Relaxed surfaces of HfNb2C3 (P-3m1)

Miller indices refer to the conventional cell with roughly a = 3.2 Å, c = 7.9 Å. A slab's termination, or an adsorbate's site, needn't be the most stable one. Unless it was free, the lattice is the bulk crystal's, which may come from another functional.

A (10-12) slab (12 C, 4 Hf and 8 Nb atoms), relaxed in RPBE:
24
Lattice="3.2245 0 0 0 9.6683 0 0 0 21.8986" pbc="T T F"
C 1.612 1.604 7.522
C 1.612 4.771 7.481
C 1.612 8.115 7.516
Hf 0 6.451 7.576
Nb 0 0.023 7.713
Nb 0 3.184 7.676
C 0 3.183 9.753
Hf 1.612 4.854 9.843
C 0 6.483 9.773
C 0 9.662 9.777
Nb 1.612 1.565 9.853
Nb 1.612 8.073 9.878
Nb 0 6.48 12.045
Nb 0 9.64 12.021
C 1.612 1.561 12.125
Hf 0 3.191 12.055
C 1.612 4.862 12.146
C 1.612 8.051 12.121
Nb 1.612 4.861 14.222
Nb 1.612 8.022 14.186
Hf 1.612 1.593 14.323
C 0 3.274 14.418
C 0 6.44 14.376
C 0 9.598 14.382

A (10-12) slab with O added as an adsorbate (24 C, 8 Hf, 16 Nb and 1 O atoms), relaxed in RPBE with the first 24 atoms held:
49
Lattice="6.449 0 0 0 9.6683 0 0 0 21.8986" pbc="T T F"
C 1.612 4.771 6.231
C 4.837 4.771 6.231
C 1.612 1.604 6.272
C 4.837 1.604 6.272
Hf 0 6.451 6.326
Hf 3.225 6.451 6.326
C 1.612 8.115 6.266
C 4.837 8.115 6.266
Nb 0 3.184 6.426
Nb 3.225 3.184 6.426
Nb 0 0.023 6.463
Nb 3.225 0.023 6.463
C 0 3.183 8.503
C 3.225 3.183 8.503
C 0 6.483 8.523
C 3.225 6.483 8.523
C 0 9.662 8.527
C 3.225 9.662 8.527
Nb 1.612 1.565 8.603
Nb 4.837 1.565 8.603
Hf 1.612 4.854 8.593
Hf 4.837 4.854 8.593
Nb 1.612 8.073 8.628
Nb 4.837 8.073 8.628
Hf 0 3.172 10.849
Hf 3.224 3.178 10.814
Nb 0 6.478 10.784
Nb 3.224 6.479 10.784
Nb 3.224 9.646 10.762
Nb 0 9.654 10.767
C 1.616 1.562 10.878
C 4.833 1.562 10.878
C 1.608 4.862 10.891
C 4.841 4.862 10.891
C 1.612 8.048 10.856
C 4.837 8.048 10.856
Nb 1.606 8.029 12.918
Nb 4.843 8.029 12.918
Nb 1.652 4.925 12.959
Nb 4.797 4.925 12.959
Hf 1.613 1.572 13.12
Hf 4.835 1.572 13.12
C 0 6.464 13.105
C 3.225 6.46 13.142
C 0 9.554 13.064
C 3.225 9.622 13.137
C 3.224 3.3 13.182
C 0 3.329 13.251
O -0.001 2.451 14.385

A (10-12) slab with O added as an adsorbate (24 C, 8 Hf, 16 Nb and 1 O atoms), relaxed in RPBE with the first 24 atoms held:
49
Lattice="6.449 0 0 0 9.6683 0 0 0 21.8986" pbc="T T F"
C 1.612 4.771 6.231
C 4.837 4.771 6.231
C 1.612 1.604 6.272
C 4.837 1.604 6.272
Hf 0 6.451 6.326
Hf 3.225 6.451 6.326
C 1.612 8.115 6.266
C 4.837 8.115 6.266
Nb 0 3.184 6.426
Nb 3.225 3.184 6.426
Nb 0 0.023 6.463
Nb 3.225 0.023 6.463
C 0 3.183 8.503
C 3.225 3.183 8.503
C 0 6.483 8.523
C 3.225 6.483 8.523
C 0 9.662 8.527
C 3.225 9.662 8.527
Nb 1.612 1.565 8.603
Nb 4.837 1.565 8.603
Hf 1.612 4.854 8.593
Hf 4.837 4.854 8.593
Nb 1.612 8.073 8.628
Nb 4.837 8.073 8.628
Hf 0.021 3.231 10.841
Hf 3.204 3.231 10.841
C 1.612 4.884 10.843
Nb 0.04 6.437 10.805
Nb 3.185 6.437 10.805
Nb 0.005 9.643 10.766
Nb 3.22 9.643 10.766
C 1.612 1.573 10.879
C 4.837 1.562 10.864
C 4.837 4.864 10.903
C 1.612 8.046 10.868
C 4.837 8.043 10.863
Nb 1.612 8.019 12.944
Nb 4.837 8.02 12.927
Nb 4.837 4.854 13.004
Hf 1.612 1.586 13.089
Hf 4.837 1.603 13.08
C 3.245 6.457 13.119
C 6.428 6.457 13.119
C 0.001 9.594 13.119
C 3.224 9.594 13.119
C 3.253 3.25 13.188
C 6.421 3.25 13.188
Nb 1.612 4.856 13.577
O 1.612 4.899 15.308
